Relaxed surfaces of CaTe (P63/mmc)

Miller indices refer to the conventional cell with roughly a = 4.5 Å, c = 7.3 Å. A slab's termination, or an adsorbate's site, needn't be the most stable one. Unless it was free, the lattice is the bulk crystal's, which may come from another functional.

A (0001) slab (8 Ca and 8 Te atoms), relaxed in r2SCAN+rVV10:
16
Lattice="4.4304 0 0 0 7.6737 0 0 0 30.2222" pbc="T T F"
Te 2.215 6.245 7.601
Ca 0 7.396 9.254
Ca 2.215 4.094 9.57
Te 2.215 1.348 11.154
Te 0 5.114 11.467
Ca 0 0.115 13.131
Ca 2.215 3.792 13.287
Te 2.215 6.428 15.045
Te 0 2.592 15.177
Ca 0 7.629 16.935
Ca 2.215 3.951 17.091
Te 2.215 1.277 18.756
Te 0 5.184 19.068
Ca 0 0.257 20.652
Ca 2.215 3.559 20.968
Te 0 2.408 22.622
